Relaxed structures: CF on HfNI

In the stack, the two sheets are strained by up to about 3% to share a cell.

The stack (C18F18Hf8I8N8), relaxed in r2SCAN+rVV10:
60
Lattice="7.5522 0 0 -3.7761 6.5404 0 0 0 27.3595" pbc="T T F"
I 1.888 1.09 7.051
I 5.664 1.09 7.051
I 0 4.36 7.051
I 3.776 4.36 7.051
Hf 0 0 9.219
Hf 3.776 0 9.219
Hf -1.888 3.27 9.219
Hf 1.888 3.27 9.219
N 0 2.18 9.602
N 3.776 2.18 9.602
N -1.888 5.45 9.602
N 1.888 5.45 9.602
N 0 0 11.317
N 3.776 0 11.317
N -1.888 3.27 11.317
N 1.888 3.27 11.317
Hf 0 2.18 11.7
Hf 3.776 2.18 11.7
Hf -1.888 5.45 11.7
Hf 1.888 5.45 11.7
I 1.887 1.089 13.871
I 5.665 1.088 13.868
I 0.001 4.361 13.871
I 3.775 4.362 13.868
F 0.31 1.624 17.118
F 2.83 1.625 17.121
F 5.343 1.625 17.125
F -0.951 3.802 17.121
F 1.569 3.803 17.118
F 4.087 3.801 17.125
F -2.207 5.984 17.118
F 0.309 5.985 17.118
F 2.828 5.983 17.119
C 0.31 1.623 18.496
C 2.828 1.624 18.498
C 5.345 1.624 18.502
C -0.949 3.803 18.499
C 1.569 3.803 18.496
C 4.086 3.803 18.502
C -2.207 5.984 18.496
C 0.31 5.984 18.496
C 2.827 5.984 18.496
C 0.31 0.17 18.983
C 2.827 0.17 18.984
C 5.345 0.17 18.985
C 1.569 2.35 18.984
C -0.948 2.35 18.986
C 4.086 2.35 18.99
C -2.207 4.531 18.986
C 0.31 4.531 18.983
C 2.827 4.53 18.985
F 0.31 0.17 20.36
F 2.827 0.17 20.36
F 5.345 0.168 20.362
F 1.569 2.349 20.361
F 4.085 2.349 20.366
F -0.947 2.351 20.363
F -2.206 4.533 20.363
F 0.311 4.531 20.359
F 2.826 4.53 20.362
